Crystal record: Ca2IrInO6 (C2/m)

Ca2IrInO6 was built from Sr2IrInO6 (C2/m; itself a constructed crystal) by replacing Sr by Ca.

PBEsol: plane-wave DFT (VASP), gave the structure
MACE-MPA-0: machine-learned potential, relaxed for itself
r2SCAN: meta-GGA DFT (VASP), at the PBEsol geometry

Computing times, on virtual CPUs of a shared Intel Xeon server
Method | k-points | One run
PBEsol (VASP) | 7×7×7 | 2.8 min on 8 CPUs
r2SCAN (VASP) | 7×7×7 | 7.5 min on 8 CPUs
MGGAC (VASP) | 7×7×7 | 22 min on 8 CPUs
HSE06 (VASP) | 4×4×4 | 63 min on 16 CPUs
MACE-MPA-0 | n/a | under 1 s on 1 CPU
One run is the wall time to compute the 10-atom cell from scratch, at fixed geometry with those k-points, plus any analysis of its bands, orbitals and charges, which differs between methods.

A machine-learned potential finds that this structure, once disturbed, distorts and gains at least 30 meV per atom. PBEsol often misses the gap of magnetic compounds like this one. The density of states is a broadened average over interpolated bands, and can be 20% or more from the value at the Fermi level itself. The spins were started parallel, and another order may lie lower.

Formation energy (eV/atom): PBEsol gives −1.927, MACE-MPA-0 gives −1.991
Spin moment per atom (μB): PBEsol gives 0.19, r2SCAN gives 0.20
Volume per atom (Å³): PBEsol gives 12.36, MACE-MPA-0 gives 12.83
Bulk modulus (GPa): MACE-MPA-0 gives 135
Density of states at E_F (states/eV per atom): PBEsol gives 0.49, r2SCAN gives 0.41

It has no band gap in PBEsol, and the states at the Fermi level are mainly Ir d and O p.

At 0 K, MACE-MPA-0 finds it unstable, with imaginary vibration in a supercell of 80 atoms (down to 120i cm⁻¹).

data_Ca2IrInO6
_symmetry_space_group_name_H-M 'C2/m'
_symmetry_Int_Tables_number 12
_cell_length_a 9.525
_cell_length_b 5.583
_cell_length_c 5.612
_cell_angle_alpha 90
_cell_angle_beta 124.08
_cell_angle_gamma 90
loop_
_atom_site_label
_atom_site_fract_x
_atom_site_fract_y
_atom_site_fract_z
O1 0.2667 0 0.1493
O2 0.0674 0.2557 0.33
Ca1 0.2462 0 0.7213
In1 0 0 0
Ir1 0 0.5 0.5